Relaxed point defects in ZnO (F-43m)

Each is one defect in a periodic cell, named by the atoms that it adds and removes. Nearby atoms may have rearranged, and its site needn't be the most stable one. Unless it was free, the lattice is the bulk crystal's, which may come from another functional.

O in place of one Zn atom (O28Zn26, charge -4), loosely relaxed in r2SCAN:
54
Lattice="-6.8291 0 6.8291 0 6.8291 6.8291 -6.8291 6.8291 0" pbc="T T T"
Zn -4.637 6.665 2.189
Zn -2.342 4.633 2.319
O -3.419 3.403 3.411
O -5.754 5.622 3.387
O -7.972 7.979 3.382
Zn -4.508 4.623 4.502
Zn -6.835 6.822 4.502
Zn -9.119 9.073 4.542
Zn -2.208 6.656 4.617
Zn -6.763 11.33 4.62
Zn -6.84 2.166 4.822
O -5.608 3.594 5.624
O -7.986 5.701 5.673
O -5.659 7.894 5.678
O -10.28 7.983 5.697
O -7.958 10.155 5.701
O -3.38 5.609 5.758
O -6.852 1.672 6.809
Zn -8.837 2.161 6.817
Zn -4.828 2.167 6.834
Zn -6.829 4.508 6.83
Zn -9.153 6.823 6.823
Zn -4.498 6.802 6.848
Zn -6.817 9.012 6.825
Zn -4.635 11.338 6.751
Zn -9.034 11.323 6.901
O -10.281 5.622 7.891
O -8.05 3.605 8.048
O -5.654 5.677 8.002
O -7.965 7.896 7.99
O -3.377 7.978 7.968
O -10.157 10.213 7.994
O -5.697 10.167 7.962
O -7.981 12.482 7.98
O -11.916 8.379 8.602
Zn -6.844 2.187 8.839
Zn -6.895 11.337 9.035
Zn -4.549 9.067 9.109
Zn -11.357 11.252 9.129
Zn -9.06 13.599 9.059
Zn -6.804 6.799 9.159
Zn -9.195 8.969 9.247
O -10.239 7.593 10.22
O -7.952 10.235 10.192
O -7.903 5.607 10.27
O -5.691 7.979 10.281
O -12.501 10.223 10.329
O -10.237 12.518 10.252
Zn -11.233 8.966 11.255
Zn -9.115 11.265 11.375
Zn -11.426 13.603 11.427
O -8.631 8.385 11.859
O -10.315 10.236 12.518
O -12.516 12.49 12.501

O in place of one Zn atom (O28Zn26, charge -3, atomic moments summing to 0.9 μB), relaxed in r2SCAN:
54
Lattice="-6.8291 0 6.8291 0 6.8291 6.8291 -6.8291 6.8291 0" pbc="T T T"
Zn -2.31 4.578 2.305
Zn -4.564 6.683 2.266
O -3.415 3.392 3.413
O -5.727 5.632 3.409
O -7.981 7.961 3.39
Zn -4.521 4.578 4.518
Zn -6.834 6.824 4.509
Zn -9.11 9.067 4.547
Zn -2.278 6.674 4.551
Zn -6.784 11.345 4.6
Zn -6.796 2.181 4.752
O -5.641 3.551 5.653
O -3.409 5.629 5.729
O -7.984 5.707 5.677
O -5.682 7.921 5.686
O -10.269 7.965 5.681
O -7.973 10.178 5.688
O -6.844 1.489 6.801
Zn -4.739 2.191 6.795
Zn -6.822 4.565 6.831
Zn -9.15 6.825 6.825
Zn -4.512 6.821 6.837
Zn -6.83 9.059 6.826
Zn -4.601 11.344 6.782
Zn -8.905 2.179 6.86
Zn -9.057 11.345 6.876
O -10.252 5.632 7.933
O -8.003 3.552 8.014
O -5.661 5.698 7.999
O -7.974 7.924 7.978
O -3.386 7.961 7.982
O -10.212 10.212 7.951
O -5.688 10.179 7.971
O -8.01 12.439 8.011
O -12.053 8.266 8.445
Zn -6.867 2.2 8.929
Zn -6.822 6.822 9.147
Zn -4.551 9.064 9.105
Zn -11.369 11.275 9.118
Zn -6.875 11.345 9.055
Zn -9.071 13.584 9.07
Zn -9.159 9.054 9.175
O -7.931 5.628 10.249
O -10.25 7.806 10.236
O -7.935 10.217 10.229
O -5.678 7.963 10.271
O -12.535 10.213 10.28
O -10.236 12.484 10.25
Zn -11.31 9.053 11.324
Zn -9.104 11.283 11.382
Zn -11.414 13.587 11.413
O -8.478 8.275 12.008
O -12.47 12.434 12.471
O -10.261 10.216 12.551
